Relaxed structures from a DFT study of S substituting for Co at the coincidence interface of B20 CoSi(001) with O-terminated α-quartz SiO2(0001)

They can include metastable forms and reference structures, such as a clean host or a free molecule. Learned potentials proposed many of the starting structures, and made any amorphous part.

A slab (Co80O84SSi116, net moment 19.1 μB), relaxed in r2SCAN with the first 53 atoms held:
281
Lattice="8.7644 0 0 -4.3822 17.5288 0 0 0 35.24" pbc="T T F"
Si 1.779 1.91 15.223
Si 1.935 6.838 15.227
Si 5.923 9.866 15.174
Si 1.665 12.05 15.224
Si -2.712 14.77 15.237
Si 5.79 0.029 15.268
Si 5.902 5.007 15.296
O 5.599 11.293 15.894
O 2.257 5.487 15.989
O 2.32 0.68 16.086
O -2.026 13.551 16.119
O 5.605 1.396 16.151
O 0.958 2.953 16.174
O -3.425 15.816 16.23
O 1.158 16.252 16.186
O 5.63 6.295 16.271
O 6.083 8.739 16.335
O 1.351 13.187 16.349
O 1.503 8 16.36
O 1.635 10.843 16.373
O 6.093 3.86 16.478
Si -2.283 12.115 17.011
Si 5.41 2.585 17.376
Si 5.689 7.503 17.513
Co 2.191 9.478 17.699
Si 1.246 11.928 17.727
Si 1.324 3.064 17.773
Si 1.353 16.142 17.834
Si -3.097 16.15 17.826
Co 2.169 0.791 17.932
Co 6.529 5.221 17.875
Co 2.159 5.287 17.875
Si 1.224 7.343 17.906
Co -2.199 9.685 18.043
Co 2.145 14.01 18.05
Co 6.538 0.801 18.093
Co -2.212 14.024 18.121
Si -0.047 0.686 18.599
Si -0.047 5.081 18.567
Si -0.059 9.455 18.641
Si 4.325 13.792 18.649
Co 3.506 2.916 18.703
Si 4.292 5.077 18.677
Si 4.324 9.534 18.676
Co -0.844 11.763 18.687
Si 4.316 0.619 18.761
Co 7.871 2.94 18.836
Co -0.959 7.318 18.767
Co 3.523 7.393 18.766
Si -0.055 13.936 18.759
Co 3.342 11.687 18.855
Co -0.933 16.084 18.909
Co 3.48 16.097 18.883
O 3.843 3.49 6.537
O -0.763 5.771 6.505
O 3.688 8.126 6.611
O -0.449 11.113 6.558
O -0.418 16.074 6.575
O 7.138 1.267 6.732
O 3.518 12.849 6.785
O 6.395 2.263 7.753
O 1.088 4.45 7.751
O 1.147 9.532 7.793
O 1.084 14.44 7.928
O 2.405 15.053 7.935
O 2.388 5.029 8.034
Si -0.183 5.533 7.993
Si 3.531 3.785 8.1
Si 3.53 8.799 8.071
O 2.455 10.097 8.079
Si -0.075 10.659 8.059
Si 3.467 13.757 8.116
Si -0.099 15.623 8.088
Si 7.649 1.363 8.268
O 4.853 14.471 8.536
O 0.298 2.001 8.616
O 4.866 9.468 8.675
O 0.43 6.814 8.755
O -1.314 9.952 8.807
O -1.334 14.918 8.847
O 2.893 2.534 8.914
O 4.759 4.418 8.934
O 7.416 4.908 8.925
O 0.468 11.818 9.041
O 0.449 16.807 9.043
O 3.003 7.641 9.074
O 7.362 0.179 9.313
O 2.985 12.823 9.347
Si 6.142 9.566 9.65
Si -2.713 14.599 9.605
Si 1.508 2.201 9.672
Si 6.116 4.527 9.796
Si 1.614 7.199 9.771
Si 1.658 12.227 10.037
Si 1.664 17.111 10.049
O 6.434 8.154 10.387
O -2.512 13.223 10.435
O 1.643 0.841 10.511
O 6.43 3.108 10.526
O 1.102 8.457 10.648
O 1.171 3.409 10.69
O -3.091 15.755 10.666
O 1.901 5.974 10.784
O 5.81 10.656 10.804
O 2.121 15.774 10.826
O 5.869 5.642 10.949
O 2.116 10.935 10.896
O 5.53 0.691 11.113
O 1.069 13.341 11.064
Si -2.838 12.091 11.519
Si -2.985 17.125 11.494
Si 1.472 4.676 11.627
Si 6.085 7.116 11.561
Si 1.506 9.649 11.634
Si 5.978 2.115 11.723
Si 1.544 14.668 11.845
O 4.731 7.598 12.31
O 4.551 12.432 12.309
O 0.101 4.943 12.449
O 0.128 10.05 12.372
O 4.407 17.284 12.362
O 4.73 2.75 12.513
O -1.695 17.084 12.466
O -1.658 12.009 12.644
O 0.271 15.275 12.617
O 7.235 1.897 12.723
O 2.69 4.418 12.651
O -1.486 7.054 12.67
O 2.618 9.188 12.703
O 2.718 14.291 12.895
Si 8.18 0.797 13.448
Si 3.839 8.403 13.372
Si -0.638 11.012 13.387
Si -0.651 16.327 13.415
Si 3.779 3.597 13.491
Si -0.539 6.01 13.468
Si 3.831 13.284 13.467
O 0.698 1.521 14.087
O 0.284 17.456 14.11
O 0.655 6.791 14.222
O 4.75 9.492 14.162
O 0.442 11.906 14.204
O 4.721 4.651 14.303
O 4.941 14.138 14.267
O -1.427 10.051 14.434
O 3.054 2.633 14.54
O 3.241 7.379 14.456
O 3.068 12.245 14.478
O -1.494 15.452 14.475
O 7.267 0.054 14.585
O 7.304 5.21 14.551
Co 1.251 2.034 20.029
Si 6.479 4.247 20.014
Si 2.147 4.279 20.021
Co 5.619 6.39 20.04
Si 2.133 8.646 20.03
Co 1.222 10.749 19.994
Co 5.623 2.049 20.088
Co 1.256 6.407 20.057
Si 6.479 8.623 20.067
Co 5.621 10.802 20.117
Si -2.293 12.989 20.095
Si 2.108 13.036 20.114
Co -3.164 15.19 20.116
Si -2.285 17.411 20.108
Si 2.136 17.418 20.127
Co 1.239 15.194 20.167
Si -0.917 10.824 20.849
Si 3.479 2.082 20.882
Si 7.878 2.072 20.908
Si -0.892 6.434 20.863
Si 3.489 6.447 20.881
Si 3.483 10.819 20.909
Si 3.492 15.204 20.943
Co 0.021 4.187 20.973
Co 4.378 4.193 20.956
Co 0.001 8.581 20.969
Co 4.389 8.577 20.981
Co 0 12.942 20.997
Co 4.351 12.948 21.026
Si -0.918 15.201 20.966
Co 0.007 17.352 21.045
Co 4.378 17.358 21.037
Co 2.18 0.75 22.24
Co 2.178 5.118 22.224
Co 6.568 5.107 22.192
Co -2.212 9.511 22.233
Co 2.171 9.52 22.218
Co 6.573 0.771 22.273
Si 1.312 2.886 22.304
Si 5.673 2.887 22.31
Si 1.304 7.245 22.275
Si 5.687 7.239 22.288
Si 1.288 11.633 22.295
Si 5.684 11.64 22.321
Co -2.208 13.87 22.273
Co 2.192 13.882 22.279
Si -3.072 16.02 22.328
Si 1.306 16.042 22.358
Si -0.071 5.076 23.102
Si 4.313 5.073 23.098
Co -0.948 7.306 23.138
Co 3.444 7.301 23.144
Si 4.31 9.441 23.12
Si -0.094 9.451 23.1
Si -0.079 13.837 23.122
Si 4.33 13.835 23.148
Si -0.075 0.695 23.175
Si 4.299 0.717 23.156
Co 3.45 2.932 23.163
Co 7.792 2.94 23.182
Co -0.956 11.664 23.19
Co 3.413 11.697 23.182
Co -0.945 16.115 23.207
Co 3.418 16.087 23.201
Co 1.249 2.02 24.441
Co 1.248 6.381 24.423
Co 5.63 6.372 24.431
Si 2.146 8.62 24.449
Co 1.249 10.745 24.399
Co 5.627 10.733 24.449
Co 5.646 1.993 24.469
Si 2.125 4.245 24.491
Si 6.519 4.254 24.535
Si 6.516 8.606 24.529
Si -2.252 12.988 24.537
Co 1.247 15.145 24.456
Co -3.114 15.157 24.459
Si 2.131 12.973 24.597
Si -2.293 17.377 24.597
Si 2.13 17.368 24.658
Si 3.477 2.074 25.32
Co -0.002 4.218 25.343
Co 4.378 4.218 25.345
Si -0.873 6.449 25.323
Si 3.517 6.443 25.327
Co -0.009 8.606 25.297
Co -0.035 12.973 25.282
Co 4.393 12.951 25.347
Si -0.865 15.191 25.331
Si 3.574 15.153 25.318
Si 7.903 2.048 25.354
Co 4.383 8.568 25.365
Si -0.813 10.839 25.43
Si 3.507 10.845 25.359
Co 4.315 17.349 25.393
Co -0.035 17.376 25.367
Co 2.179 5.139 26.606
Co 6.55 5.188 26.621
Si 1.31 7.353 26.615
Co -2.189 9.529 26.634
Co 2.181 9.515 26.55
Co 2.218 0.759 26.674
Co -2.177 13.854 26.652
Co 2.22 13.944 26.666
Co 6.592 0.822 26.776
Si 1.298 2.906 26.816
Si 5.658 3.014 26.906
Co 1.094 11.665 26.911
Si 5.726 11.651 26.902
Si 5.656 7.294 26.951
Co -3.512 15.937 27.183
Co 0.84 16.052 27.155
Co 7.853 2.994 27.429
Si 0.019 13.866 27.394
Si 0.17 0.641 27.546
Si 4.387 0.796 27.519
Co 3.486 2.97 27.481
Si 4.317 5.153 27.535
Co -0.834 7.35 27.503
Co 3.399 7.324 27.495
Si -0.037 9.502 27.533
Si 4.329 9.495 27.53
Co 3.469 11.679 27.485
Si 4.417 13.792 27.533
Si 3.037 16.078 27.51
Si -0.085 5.064 27.577
Si -1.348 16.188 27.584
Si 1.484 6.417 28.749
Si 2.049 10.404 28.741
S 7.533 1.47 28.912

A slab (Co81O84Si116, net moment 21.1 μB), relaxed in r2SCAN with the first 53 atoms held:
281
Lattice="8.7644 0 0 -4.3822 17.5288 0 0 0 35.24" pbc="T T F"
Si 1.779 1.91 15.223
Si 1.935 6.838 15.227
Si 5.923 9.866 15.174
Si 1.665 12.05 15.224
Si -2.712 14.77 15.237
Si 5.79 0.029 15.268
Si 5.902 5.007 15.296
O 5.599 11.293 15.894
O 2.257 5.487 15.989
O 2.32 0.68 16.086
O -2.026 13.551 16.119
O 5.605 1.396 16.151
O 0.958 2.953 16.174
O -3.425 15.816 16.23
O 1.158 16.252 16.186
O 5.63 6.295 16.271
O 6.083 8.739 16.335
O 1.351 13.187 16.349
O 1.503 8 16.36
O 1.635 10.843 16.373
O 6.093 3.86 16.478
Si -2.283 12.115 17.011
Si 5.41 2.585 17.376
Si 5.689 7.503 17.513
Co 2.191 9.478 17.699
Si 1.246 11.928 17.727
Si 1.324 3.064 17.773
Si 1.353 16.142 17.834
Si -3.097 16.15 17.826
Co 2.169 0.791 17.932
Co 6.529 5.221 17.875
Co 2.159 5.287 17.875
Si 1.224 7.343 17.906
Co -2.199 9.685 18.043
Co 2.145 14.01 18.05
Co 6.538 0.801 18.093
Co -2.212 14.024 18.121
Si -0.047 0.686 18.599
Si -0.047 5.081 18.567
Si -0.059 9.455 18.641
Si 4.325 13.792 18.649
Co 3.506 2.916 18.703
Si 4.292 5.077 18.677
Si 4.324 9.534 18.676
Co -0.844 11.763 18.687
Si 4.316 0.619 18.761
Co 7.871 2.94 18.836
Co -0.959 7.318 18.767
Co 3.523 7.393 18.766
Si -0.055 13.936 18.759
Co 3.342 11.687 18.855
Co -0.933 16.084 18.909
Co 3.48 16.097 18.883
O 3.845 3.488 6.537
O -0.761 5.769 6.504
O 3.688 8.125 6.611
O -0.453 11.11 6.557
O -0.421 16.075 6.574
O 7.139 1.265 6.731
O 3.517 12.85 6.784
O 6.396 2.263 7.751
O 1.089 4.449 7.751
O 1.149 9.533 7.789
O 1.085 14.442 7.925
O 2.406 15.055 7.934
O 2.389 5.028 8.035
Si -0.183 5.532 7.992
Si 3.532 3.784 8.1
Si 3.531 8.799 8.071
O 2.456 10.097 8.079
Si -0.074 10.658 8.057
Si 3.467 13.758 8.114
Si -0.1 15.623 8.087
Si 7.649 1.363 8.267
O 4.853 14.472 8.534
O 0.299 2 8.615
O 4.866 9.467 8.675
O 0.431 6.814 8.754
O -1.313 9.951 8.806
O -1.334 14.917 8.846
O 2.894 2.533 8.914
O 4.76 4.418 8.933
O 7.417 4.907 8.925
O 0.469 11.817 9.039
O 0.449 16.807 9.043
O 3.003 7.641 9.073
O 7.362 0.18 9.313
O 2.985 12.824 9.346
Si 6.142 9.565 9.649
Si -2.714 14.599 9.604
Si 1.508 2.201 9.672
Si 6.116 4.526 9.795
Si 1.614 7.2 9.771
Si 1.658 12.228 10.036
Si 1.664 17.111 10.048
O 6.434 8.153 10.387
O -2.513 13.224 10.435
O 1.642 0.843 10.513
O 6.43 3.108 10.526
O 1.102 8.46 10.645
O 1.171 3.411 10.687
O -3.091 15.757 10.664
O 1.899 5.977 10.786
O 5.811 10.656 10.803
O 2.121 15.774 10.826
O 5.869 5.641 10.948
O 2.116 10.937 10.896
O 5.529 0.691 11.112
O 1.068 13.342 11.061
Si -2.837 12.09 11.519
Si -2.984 17.125 11.494
Si 1.472 4.677 11.626
Si 6.086 7.115 11.561
Si 1.506 9.65 11.633
Si 5.979 2.115 11.723
Si 1.544 14.668 11.844
O 4.733 7.597 12.312
O 4.552 12.431 12.31
O 0.129 10.049 12.373
O 4.408 17.282 12.363
O 4.731 2.75 12.514
O 0.103 4.94 12.451
O -1.694 17.083 12.464
O 2.692 4.417 12.648
O -1.656 12.008 12.642
O 0.272 15.274 12.618
O 7.236 1.895 12.722
O -1.484 7.052 12.668
O 2.62 9.187 12.7
O 2.718 14.289 12.893
Si 8.18 0.796 13.449
Si 3.84 8.402 13.371
Si -0.637 11.011 13.387
Si -0.65 16.326 13.415
Si 3.779 3.596 13.49
Si -0.538 6.01 13.468
Si 3.832 13.283 13.467
O 0.698 1.521 14.087
O 0.284 17.456 14.11
O 0.655 6.791 14.222
O 4.75 9.493 14.162
O 0.442 11.906 14.204
O 4.721 4.652 14.303
O 4.941 14.137 14.267
O -1.427 10.051 14.434
O 3.053 2.633 14.54
O 3.241 7.38 14.456
O 3.068 12.245 14.478
O -1.494 15.452 14.475
O 7.267 0.054 14.585
O 7.304 5.21 14.551
Co 1.256 2.046 20.016
Si 2.145 4.277 20.014
Si 6.478 4.25 20.011
Co 5.615 6.391 20.04
Si 2.134 8.649 20.031
Co 1.221 10.749 19.997
Co 5.62 2.057 20.071
Co 1.246 6.402 20.065
Si 6.475 8.626 20.068
Co 5.619 10.806 20.118
Si -2.292 12.989 20.1
Si 2.107 13.035 20.118
Co -3.164 15.18 20.117
Si -2.286 17.412 20.105
Si 2.139 17.419 20.128
Co 1.243 15.194 20.168
Si 3.476 2.078 20.874
Si 7.878 2.061 20.896
Si -0.901 6.438 20.868
Si 3.49 6.455 20.883
Si -0.919 10.827 20.853
Si 3.482 10.821 20.913
Co 0.02 4.193 20.974
Co 4.371 4.196 20.956
Co 0 8.579 20.971
Co 4.388 8.582 20.981
Co -0.008 12.943 20.998
Co 4.354 12.949 21.034
Si -0.917 15.199 20.966
Si 3.496 15.208 20.95
Co 0.011 17.348 21.039
Co 4.385 17.36 21.005
Co 2.178 0.749 22.232
Co 2.179 5.118 22.209
Co 6.562 5.114 22.191
Co -2.214 9.516 22.236
Co 2.166 9.524 22.221
Co 6.559 0.77 22.268
Si 1.312 2.88 22.289
Si 5.673 2.891 22.282
Si 1.3 7.249 22.286
Si 5.681 7.244 22.295
Si 1.286 11.64 22.3
Si 5.682 11.644 22.329
Co -2.211 13.876 22.284
Co 2.192 13.875 22.277
Si -3.088 16.024 22.33
Si 1.313 16.031 22.366
Si -0.072 0.697 23.134
Si 4.284 0.716 23.14
Si -0.076 5.082 23.104
Si 4.312 5.075 23.105
Co -0.961 7.306 23.143
Co 3.448 7.299 23.145
Si 4.306 9.442 23.124
Si -0.099 9.452 23.107
Si -0.066 13.834 23.126
Co 7.791 2.947 23.154
Co 3.431 2.952 23.164
Co -0.958 11.67 23.204
Co 3.408 11.701 23.193
Si 4.311 13.84 23.168
Co -0.948 16.107 23.198
Co 3.446 16.077 23.233
Co 1.249 2.006 24.432
Co 5.606 2.02 24.408
Co 1.249 6.386 24.416
Co 5.627 6.371 24.443
Si 2.139 8.614 24.449
Co 1.247 10.746 24.404
Si 2.116 4.245 24.513
Si 6.51 4.255 24.534
Si 6.513 8.605 24.537
Co 5.619 10.734 24.457
Si -2.267 12.987 24.545
Co 1.245 15.148 24.485
Co -3.149 15.157 24.472
Si 2.128 12.99 24.612
Si -2.274 17.384 24.577
Si 2.095 17.363 24.556
Si 3.482 2.071 25.337
Si 7.898 2.075 25.304
Co -0.013 4.209 25.331
Si -0.867 6.432 25.334
Si 3.502 6.435 25.33
Co -0.015 8.603 25.301
Co -0.039 12.971 25.299
Si -0.869 15.174 25.276
Co 4.373 4.216 25.356
Co 4.38 8.56 25.367
Si -0.812 10.836 25.441
Si 3.499 10.844 25.367
Co 4.375 12.963 25.372
Si 3.539 15.215 25.435
Co -0.051 17.363 25.38
Co 4.358 17.377 25.352
Co 6.472 0.884 26.532
Co 2.162 5.132 26.619
Co 6.549 5.168 26.64
Si 1.303 7.34 26.612
Co -2.191 9.525 26.64
Co 2.173 9.505 26.552
Co -2.191 13.894 26.644
Co 2.172 0.767 26.662
Co 2.203 13.915 26.739
Si 1.255 2.91 26.873
Co 1.084 11.649 26.937
Si 5.725 11.645 26.898
Si 5.638 3.007 26.961
Si 5.651 7.282 26.959
Co -3.587 16.023 27.2
Co 0.896 16.103 27.271
Co 7.822 2.882 27.431
Si -0.006 13.892 27.399
Si -1.354 16.195 27.448
Si -0.011 0.775 27.507
Co 3.454 2.972 27.479
Si 4.296 5.149 27.539
Co -0.837 7.33 27.513
Co 3.389 7.318 27.502
Si -0.041 9.479 27.541
Si 4.327 9.479 27.53
Co 3.477 11.649 27.497
Si 4.367 0.804 27.577
Si -0.106 4.993 27.608
Si 4.455 13.728 27.561
Si 3.052 15.766 27.897
Co 6.741 0.265 28.636
Si 1.436 6.404 28.742
Si 2.065 10.36 28.749
